Relaxed crystal structures

Bi2AlS4Cl (C2/m), relaxed in HSE06+D3:
{"group": "C2/m", "cell": {"a": 11.83, "b": 3.735, "c": 8.426, "beta": 116.01}, "sites": [["Bi", "4i", 0.2047, 0, 0.7302], ["Al", "2a", 0, 0, 0], ["S", "4i", 0.1498, 0, 0.3017], ["S", "4i", 0.3861, 0, 0.0566], ["Cl", "2d", 0, 0.5, 0.5]]}

NaBiS2 (R-3m), relaxed in HSE06+D3:
{"group": "R-3m", "cell": {"a": 3.972, "c": 19.697}, "sites": [["Na", "3a", 0, 0, 0], ["Bi", "3b", 0, 0, 0.5], ["S", "6c", 0, 0, 0.2479]]}

NaBiS2 (I41/amd), relaxed in HSE06+D3:
{"group": "I4_1/amd", "origin": 1, "cell": {"a": 5.573, "c": 11.351}, "sites": [["Bi", "4a", 0, 0, 0], ["Na", "4b", 0, 0, 0.5], ["S", "8e", 0, 0, 0.2434]]}

NaBiS2 (C2/c), relaxed in HSE06+D3:
{"group": "C2/c", "cell": {"a": 7.922, "b": 7.96, "c": 6.865, "beta": 124.08}, "sites": [["Bi", "4e", 0, 0.8908, 0.25], ["Na", "4e", 0, 0.3744, 0.25], ["S", "8f", 0.761, 0.1168, 0.2613]]}

NaBiS2 (Fdd2), relaxed in HSE06+D3:
{"group": "Fdd2", "cell": {"a": 11.346, "b": 7.958, "c": 7.964}, "sites": [["Bi", "8a", 0, 0, 0.0158], ["Na", "8a", 0, 0, 0.5024], ["S", "16b", 0.0054, 0.2401, 0.2412]]}

Bi2S3 (R-3m), relaxed in HSE06+D3:
{"group": "R-3m", "cell": {"a": 3.971, "c": 27.188}, "sites": [["Bi", "6c", 0, 0, 0.4009], ["S", "6c", 0, 0, 0.2136], ["S", "3a", 0, 0, 0]]}

LiBiS2 (I41/amd), relaxed in HSE06+D3:
{"group": "I4_1/amd", "origin": 2, "cell": {"a": 5.475, "c": 10.788}, "sites": [["Li", "4a", 0, 0.75, 0.125], ["Bi", "4b", 0, 0.25, 0.375], ["S", "8e", 0, 0.25, 0.1192]]}

NaBiSeS (Cc), relaxed in HSE06+D3:
{"group": "Cc", "cell": {"a": 8.1, "b": 11.557, "c": 5.749, "beta": 134.95}, "sites": [["Bi", "4a", 0.016, 0.8716, 0.03], ["Na", "4a", 0.491, 0.8825, -0.0009], ["Se", "4a", -0.0114, 0.8777, 0.4874], ["S", "4a", 0.4698, 0.8685, 0.4773]]}

NaBiS2 (C2), relaxed in HSE06+D3:
{"group": "C2", "cell": {"a": 12.762, "b": 5.624, "c": 5.62, "beta": 117}, "sites": [["Bi", "4c", 0.8745, 0.016, 0.6406], ["Na", "4c", 0.875, 0.503, 0.1247], ["S", "4c", 0.8806, 0.0021, 0.1154], ["S", "4c", 0.8692, 0.4817, 0.6166]]}
